LiBa2CuO4 (P4/mmm)

This crystal was derived from LiSr2CuO4 (P4/mmm; itself a constructed crystal) by replacing Sr by Ba.

Method
The geometry is from PBEsol (VASP, 520 eV cutoff) under symmetry constraints. Single-point runs followed with the hybrid HSE06 (VASP). Values from the machine-learned potential MACE-MPA-0 follow a separate relaxation.

Computing times, on virtual CPUs of a shared Intel Xeon server
Method | k-points | One run
PBEsol (VASP) | 6×6×10 | not given
r2SCAN (Quantum ESPRESSO) | 6×6×10 | 7.5 min on 12 CPUs
HSE06 (VASP) | 4×4×6 | not given
PBEsol0 (VASP) | 3×3×5 | not given
MACE-MPA-0 | n/a | under 1 s on 1 CPU
PBEsol+DMFT (w2dynamics) | 10×6×6 | not given
One run is the wall time to compute the 8-atom cell from scratch, at fixed geometry with those k-points, plus any analysis of its bands, orbitals and charges, which differs between methods. Semilocal runs correct the energies, forces and stresses of PBEsol0 (VASP) for a coarse k-mesh, and a single run's time leaves them out. DMFT's k-points and times are for primitive cells, which can have fewer atoms, and one run covers its bands and all the iterations of its loop.

Structure
{"space_group": "P4/mmm (No. 123)", "abc_angstrom": [5.652, 5.652, 3.721], "angles": [90, 90, 90], "sites": [["Li", "1a", 0, 0, 0], ["O", "4j", 0.2649, 0.2649, 0], ["Cu", "1c", 0.5, 0.5, 0], ["Ba", "2e", 0, 0.5, 0.5]]}

Ba has 8 O at 2.73 Å; Li has 4 O at 2.12 Å; Cu has 4 O at 1.88 Å.

Stability
At 0 K, N12 in the program VASP finds no imaginary vibration at the zone centre, though MACE-MPA-0 finds it unstable, with imaginary vibration in a supercell of 64 atoms (down to 32i cm⁻¹).

Properties
Property | PBEsol | HSE06 | MACE-MPA-0
Band gap (eV) | 0.29 | 1.83 | n/a
Formation energy (eV/atom) | −1.930 | n/a | −1.929
Volume per atom (Å³) | 14.86 | n/a | 15.91
Bulk modulus (GPa) | 91 | n/a | 79
Shear modulus (GPa) | 40 | n/a | 36

In Quantum ESPRESSO, PBEsol gives a band gap of 0.37 eV. The hybrid PBEsol0 in the program VASP disagrees on the band gap, giving 2.71 eV. Dynamical mean-field theory (PBEsol+DMFT in w2dynamics; U = 9.4 eV and J = 0.98 eV on Cu d; a static U of 8 eV on O p) describes the paramagnet at 600 K. Such results depend on U and J, and a gap is typically 0.6 eV off. The paramagnet is an insulator, whose states are 5% Cu d just below the gap and 30% just above. It has a gap of about 1.5 eV and no large unscreened d moment.